Relaxed crystal structures

TlCdCl3 (Pnma), relaxed in r2SCAN+rVV10:
{"group": "Pnma", "cell": {"a": 7.298, "b": 10.284, "c": 7.052}, "sites": [["Tl", "4c", 0.0636, 0.25, 0.9821], ["Cd", "4b", 0, 0, 0.5], ["Cl", "4c", 0.4967, 0.25, 0.0722], ["Cl", "8d", 0.3009, 0.0344, 0.6966]]}

RbSnCl3 (Pnma), relaxed in PBEsol:
{"group": "Pnma", "cell": {"a": 7.843, "b": 10.779, "c": 7.452}, "sites": [["Rb", "4c", 0.0682, 0.25, 0.9771], ["Sn", "4b", 0, 0, 0.5], ["Cl", "4c", 0.4744, 0.25, 0.0923], ["Cl", "8d", 0.2966, 0.048, 0.6989]]}

TlPbCl3 (Pnma), relaxed in r2SCAN+rVV10:
{"group": "Pnma", "cell": {"a": 8.103, "b": 10.784, "c": 7.013}, "sites": [["Tl", "4c", 0.0936, 0.25, 0.9572], ["Pb", "4b", 0, 0, 0.5], ["Cl", "4c", 0.4604, 0.25, 0.1305], ["Cl", "8d", 0.3177, 0.0578, 0.6593]]}

PbInCl3 (Pnma), relaxed in r2SCAN+rVV10:
{"group": "Pnma", "cell": {"a": 8.155, "b": 10.715, "c": 6.866}, "sites": [["In", "4c", 0.0829, 0.25, 0.9582], ["Pb", "4b", 0, 0, 0.5], ["Cl", "4c", 0.4546, 0.25, 0.1449], ["Cl", "8d", 0.3225, 0.0563, 0.6457]]}

KPbCl3 (Pnma), relaxed in r2SCAN+rVV10:
{"group": "Pnma", "cell": {"a": 7.944, "b": 10.625, "c": 7.262}, "sites": [["K", "4c", 0.0895, 0.25, 0.965], ["Pb", "4b", 0, 0, 0.5], ["Cl", "4c", 0.4473, 0.25, 0.1384], ["Cl", "8d", 0.3096, 0.0677, 0.6793]]}

TlPbCl3 (Pnma), relaxed in r2SCAN:
{"group": "Pnma", "cell": {"a": 8.046, "b": 10.862, "c": 7.336}, "sites": [["Tl", "4c", 0.0818, 0.25, 0.9684], ["Pb", "4b", 0, 0, 0.5], ["Cl", "4c", 0.4606, 0.25, 0.1249], ["Cl", "8d", 0.311, 0.0587, 0.6767]]}
